Relaxed structures: Fm-3m NaF(100) on R-3m RbLuSe2(11-20)

11 cells of NaF(100) on 2 of RbLuSe2(11-20), with [01-3] along [1-100]; the film is strained by +1.0% and −2.1% in the plane and +0.4% along its normal. The learned potential PET-MAD placed the film on the substrate, for up to three pairs of terminations. DFT then relaxed up to 6 Å on each side of the interface, with the rest of the substrate held and the rest of the film rigid, and the same atoms of each slab alone.

The interface (88 F, 18 Lu, 88 Na, 18 Rb and 36 Se atoms), relaxed in r2SCAN+rVV10:
248
Lattice="7.1204 0 0 -2.3735 15.7787 0 0 0 50.4" pbc="T T F"
Rb 0.001 -0.002 7.318
Rb 2.375 7.888 7.318
Se 2.568 2.526 7.59
Se -0.199 5.357 7.585
Se 4.942 10.415 7.59
Se 2.174 13.247 7.585
Lu 4.745 3.947 8.156
Lu -0.002 11.836 8.156
Lu 1.186 3.944 9.586
Rb -1.186 7.886 9.604
Lu 3.559 11.834 9.586
Rb 1.188 15.775 9.604
Se 6.008 2.31 9.829
Se 3.485 5.582 9.825
Se 1.261 10.199 9.829
Se -1.262 13.471 9.825
Se 2.381 2.429 11.791
Se -0.009 5.458 11.79
Se 4.755 10.319 11.791
Se 2.365 13.348 11.79
Lu 4.746 3.945 11.884
Rb 2.375 7.888 11.873
Lu -0.001 11.835 11.884
Rb -2.372 15.777 11.873
Rb 3.56 0 13.869
Se 5.934 2.42 13.869
Lu 1.187 3.945 13.869
Se 3.56 5.47 13.869
Rb -1.187 7.889 13.869
Se 1.187 10.309 13.869
Lu 3.56 11.834 13.869
Se -1.187 13.359 13.869
Rb 0 0 15.925
Se 2.373 2.42 15.925
Lu 4.747 3.945 15.925
Se 0 5.47 15.925
Rb 2.373 7.889 15.925
Se 4.747 10.309 15.925
Lu 0 11.834 15.925
Se 2.374 13.359 15.925
Rb 3.56 0 17.98
Se 5.934 2.42 17.98
Lu 1.187 3.945 17.98
Se 3.56 5.47 17.98
Rb -1.187 7.889 17.98
Se 1.187 10.309 17.98
Lu 3.56 11.834 17.98
Se -1.187 13.359 17.98
Se 2.359 2.453 20.003
Lu 4.73 3.946 19.974
Se -0.024 5.454 20.037
Rb 2.369 7.907 20.038
Se 4.77 10.315 20.039
Lu 0.017 11.83 20.03
Se 2.394 13.322 20.017
Rb -2.359 15.745 19.992
Rb 1.162 15.764 21.941
Se 5.949 2.32 22.015
Lu 1.15 3.931 22.147
Se 3.501 5.482 22.12
Se 1.242 10.319 22.129
Lu 3.61 11.83 22.145
Se -1.185 13.392 22.079
Rb -1.171 7.868 22.151
Lu 4.698 3.775 23.874
Se 2.413 2.307 23.962
Se 2.337 13.528 23.981
Se 4.938 10.299 24.143
Lu 0.086 11.937 24.099
Se -0.182 5.348 24.169
Rb 2.274 7.891 24.181
Rb -2.315 15.773 24.153
F -0.827 13.068 25.842
F 1.066 11.143 25.855
F 4.671 3.316 25.983
Na 3.933 12.266 25.987
Na 1.265 13.833 26.658
Na 2.092 2.247 26.753
Na -0.441 3.833 26.776
Na 4.984 0.778 26.859
F -0.025 1.447 26.91
F 2.918 7.334 26.878
Na 5.091 8.024 26.889
Na -0.788 10.635 26.913
Na 3.667 5.196 27.009
Na 0.739 6.472 26.954
Na 2.199 9.489 27.012
F 3.445 14.391 27.04
F 2.863 0.113 27.051
F 0.128 8.632 27.071
Na -1.585 15.095 27.071
F 1.65 4.388 27.183
F 5.72 5.886 27.216
F 4.202 10.338 27.259
F 1.02 13.663 29.115
F 4.972 0.844 29.225
Na 0.026 1.534 29.218
F -0.439 10.894 29.211
Na 2.836 0.09 29.28
F 2.2 2.235 29.262
F 6.441 3.655 29.271
Na 1.49 4.39 29.346
F 3.655 5.104 29.337
F 0.844 6.544 29.346
Na 2.971 7.28 29.253
F 5.098 8.026 29.332
Na 0.138 8.672 29.304
F 2.266 9.441 29.328
Na 3.228 14.427 29.252
F -1.691 15.125 29.304
Na 4.317 2.984 29.383
Na 5.803 5.853 29.362
Na 4.446 10.169 29.382
Na 1.741 11.585 29.375
Na -1.141 12.974 29.394
F 3.853 12.323 29.46
F 2.802 0.086 31.583
Na 4.959 0.82 31.587
F -0.012 1.527 31.579
Na 2.139 2.239 31.594
F 4.298 2.96 31.625
Na 6.459 3.679 31.601
F 1.489 4.385 31.625
Na 3.64 5.127 31.617
F 5.803 5.828 31.633
Na 0.842 6.553 31.612
F 2.989 7.271 31.612
Na 5.137 7.982 31.612
F 0.172 8.707 31.614
Na 2.333 9.409 31.613
F 4.5 10.147 31.641
Na -0.463 10.842 31.606
F 1.684 11.58 31.624
F -1.081 13.008 31.629
Na 1.064 13.727 31.597
F 3.205 14.456 31.593
Na -1.746 15.164 31.599
Na 3.856 12.302 31.663
Na 2.781 0.096 33.907
F 4.939 0.813 33.907
Na -0.024 1.53 33.907
F 2.134 2.248 33.907
Na 4.292 2.965 33.907
F 6.449 3.682 33.907
Na 1.487 4.399 33.907
F 3.644 5.117 33.907
Na 5.802 5.834 33.907
F 0.839 6.551 33.907
Na 2.997 7.268 33.907
F 5.155 7.985 33.907
Na 0.192 8.703 33.907
F 2.35 9.42 33.907
Na 4.507 10.137 33.907
F -0.455 10.854 33.907
Na 1.702 11.571 33.907
F 3.86 12.289 33.907
Na -1.103 13.006 33.907
F 1.055 13.723 33.907
Na 3.213 14.44 33.907
F -1.75 15.158 33.907
F 2.781 0.096 36.19
Na 4.939 0.813 36.19
F -0.024 1.53 36.19
Na 2.134 2.248 36.19
F 4.292 2.965 36.19
Na 6.449 3.682 36.19
F 1.487 4.399 36.19
Na 3.644 5.117 36.19
F 5.802 5.834 36.19
Na 0.839 6.551 36.19
F 2.997 7.268 36.19
Na 5.155 7.985 36.19
F 0.192 8.703 36.19
Na 2.35 9.42 36.19
F 4.507 10.137 36.19
Na -0.455 10.854 36.19
F 1.702 11.571 36.19
Na 3.86 12.289 36.19
F -1.103 13.006 36.19
Na 1.055 13.723 36.19
F 3.213 14.44 36.19
Na -1.75 15.158 36.19
Na 2.781 0.096 38.473
F 4.939 0.813 38.473
Na -0.024 1.53 38.473
F 2.134 2.248 38.473
Na 4.292 2.965 38.473
F 6.449 3.682 38.473
Na 1.487 4.399 38.473
F 3.644 5.117 38.473
Na 5.802 5.834 38.473
F 0.839 6.551 38.473
Na 2.997 7.268 38.473
F 5.155 7.985 38.473
Na 0.192 8.703 38.473
F 2.35 9.42 38.473
Na 4.507 10.137 38.473
F -0.455 10.854 38.473
Na 1.702 11.571 38.473
F 3.86 12.289 38.473
Na -1.103 13.006 38.473
F 1.055 13.723 38.473
Na 3.213 14.44 38.473
F -1.75 15.158 38.473
F 2.787 0.1 40.765
Na 4.944 0.816 40.772
F -0.018 1.534 40.765
Na 2.139 2.251 40.772
F 4.298 2.969 40.765
Na 6.455 3.685 40.772
F 1.493 4.403 40.765
Na 3.65 5.12 40.772
F 5.808 5.838 40.765
Na 0.845 6.554 40.772
F 3.003 7.272 40.765
Na 5.16 7.989 40.772
F 0.198 8.706 40.765
Na 2.355 9.423 40.772
F 4.513 10.141 40.765
Na -0.45 10.857 40.772
F 1.708 11.575 40.765
Na 3.865 12.292 40.772
F -1.097 13.01 40.765
Na 1.06 13.726 40.772
F 3.219 14.444 40.765
Na -1.745 15.161 40.772
Na 2.78 0.095 43.051
F 4.939 0.813 43.086
Na -0.025 1.529 43.051
F 2.134 2.247 43.086
Na 4.291 2.963 43.051
F 6.449 3.682 43.086
Na 1.486 4.398 43.051
F 3.644 5.116 43.086
Na 5.801 5.832 43.051
F 0.839 6.55 43.086
Na 2.996 7.267 43.051
F 5.154 7.985 43.086
Na 0.191 8.701 43.051
F 2.349 9.419 43.086
Na 4.506 10.136 43.051
F -0.455 10.854 43.086
Na 1.701 11.57 43.051
F 3.86 12.288 43.086
Na -1.104 13.004 43.051
F 1.055 13.723 43.086
Na 3.212 14.439 43.051
F -1.75 15.157 43.086

The strained slab of Fm-3m NaF(100) alone (88 F and 88 Na atoms), relaxed in r2SCAN+rVV10:
176
Lattice="7.1204 0 0 -2.3735 15.7787 0 0 0 30.24" pbc="T T F"
F 2.78 0.092 7.093
Na 4.937 0.808 7.108
F -0.025 1.527 7.091
Na 2.132 2.243 7.11
F 4.29 2.96 7.092
Na 6.447 3.677 7.108
F 1.485 4.395 7.092
Na 3.642 5.112 7.108
F 5.8 5.829 7.091
Na 0.836 6.546 7.108
F 2.995 7.264 7.091
Na 5.152 7.98 7.107
F 0.19 8.698 7.092
Na 2.348 9.415 7.108
F 4.506 10.133 7.091
Na -0.458 10.85 7.108
F 1.7 11.567 7.092
Na 3.858 12.284 7.107
F -1.104 13.002 7.091
Na 1.053 13.719 7.109
F 3.211 14.436 7.092
Na -1.751 15.154 7.108
Na 2.781 0.092 9.396
F 4.937 0.81 9.397
Na -0.027 1.527 9.392
F 2.132 2.244 9.398
Na 4.289 2.961 9.393
F 6.447 3.679 9.397
Na 1.484 4.396 9.393
F 3.642 5.113 9.397
Na 5.8 5.83 9.392
F 0.837 6.548 9.397
Na 2.994 7.264 9.393
F 5.152 7.982 9.397
Na 0.189 8.7 9.394
F 2.348 9.416 9.397
Na 4.505 10.133 9.392
F -0.458 10.851 9.397
Na 1.699 11.567 9.394
F 3.858 12.285 9.397
Na -1.105 13.002 9.392
F 1.053 13.719 9.397
Na 3.211 14.435 9.394
F -1.752 15.154 9.397
F 2.78 0.093 11.691
Na 4.937 0.81 11.692
F -0.026 1.527 11.691
Na 2.131 2.245 11.692
F 4.29 2.962 11.691
Na 6.446 3.679 11.692
F 1.485 4.396 11.691
Na 3.642 5.113 11.691
F 5.8 5.83 11.691
Na 0.838 6.548 11.691
F 2.995 7.265 11.691
Na 5.153 7.982 11.691
F 0.19 8.699 11.691
Na 2.348 9.416 11.691
F 4.506 10.134 11.691
Na -0.457 10.851 11.692
F 1.701 11.568 11.691
Na 3.858 12.285 11.691
F -1.105 13.003 11.691
Na 1.052 13.72 11.692
F 3.211 14.437 11.691
Na -1.753 15.154 11.691
Na 2.78 0.094 13.985
F 4.938 0.811 13.985
Na -0.025 1.528 13.985
F 2.133 2.245 13.985
Na 4.29 2.963 13.985
F 6.448 3.68 13.985
Na 1.485 4.397 13.985
F 3.643 5.114 13.985
Na 5.801 5.831 13.985
F 0.838 6.549 13.985
Na 2.996 7.266 13.985
F 5.153 7.983 13.985
Na 0.191 8.7 13.985
F 2.348 9.418 13.985
Na 4.506 10.135 13.985
F -0.457 10.852 13.985
Na 1.701 11.569 13.985
F 3.859 12.286 13.985
Na -1.104 13.004 13.985
F 1.054 13.721 13.985
Na 3.211 14.438 13.985
F -1.751 15.155 13.985
F 2.78 0.094 16.268
Na 4.938 0.811 16.268
F -0.025 1.528 16.268
Na 2.133 2.245 16.268
F 4.29 2.963 16.268
Na 6.448 3.68 16.268
F 1.485 4.397 16.268
Na 3.643 5.114 16.268
F 5.801 5.831 16.268
Na 0.838 6.549 16.268
F 2.996 7.266 16.268
Na 5.153 7.983 16.268
F 0.191 8.7 16.268
Na 2.348 9.418 16.268
F 4.506 10.135 16.268
Na -0.457 10.852 16.268
F 1.701 11.569 16.268
Na 3.859 12.286 16.268
F -1.104 13.004 16.268
Na 1.054 13.721 16.268
F 3.211 14.438 16.268
Na -1.751 15.155 16.268
Na 2.78 0.094 18.551
F 4.938 0.811 18.551
Na -0.025 1.528 18.551
F 2.133 2.245 18.551
Na 4.29 2.963 18.551
F 6.448 3.68 18.551
Na 1.485 4.397 18.551
F 3.643 5.114 18.551
Na 5.801 5.831 18.551
F 0.838 6.549 18.551
Na 2.996 7.266 18.551
F 5.153 7.983 18.551
Na 0.191 8.7 18.551
F 2.348 9.418 18.551
Na 4.506 10.135 18.551
F -0.457 10.852 18.551
Na 1.701 11.569 18.551
F 3.859 12.286 18.551
Na -1.104 13.004 18.551
F 1.054 13.721 18.551
Na 3.211 14.438 18.551
F -1.751 15.155 18.551
F 2.786 0.097 20.843
Na 4.943 0.814 20.85
F -0.019 1.532 20.843
Na 2.138 2.249 20.85
F 4.297 2.966 20.843
Na 6.454 3.683 20.85
F 1.492 4.401 20.843
Na 3.649 5.117 20.85
F 5.807 5.835 20.843
Na 0.843 6.552 20.85
F 3.002 7.27 20.843
Na 5.159 7.986 20.85
F 0.197 8.704 20.843
Na 2.354 9.421 20.85
F 4.512 10.139 20.843
Na -0.451 10.855 20.85
F 1.707 11.573 20.843
Na 3.864 12.29 20.85
F -1.098 13.007 20.843
Na 1.059 13.724 20.85
F 3.218 14.442 20.843
Na -1.746 15.159 20.85
Na 2.779 0.092 23.129
Na -0.026 1.527 23.129
Na 4.289 2.961 23.129
Na 1.484 4.396 23.129
Na 5.8 5.83 23.129
Na 2.995 7.264 23.129
Na 0.19 8.699 23.129
Na 4.505 10.133 23.129
Na 1.7 11.568 23.129
Na -1.105 13.002 23.129
Na 3.211 14.436 23.129
F 4.938 0.81 23.164
F 2.133 2.245 23.164
F 6.448 3.679 23.164
F 3.643 5.114 23.164
F 0.838 6.548 23.164
F 5.153 7.983 23.164
F 2.348 9.417 23.164
F -0.457 10.851 23.164
F 3.859 12.286 23.164
F 1.054 13.72 23.164
F -1.751 15.155 23.164
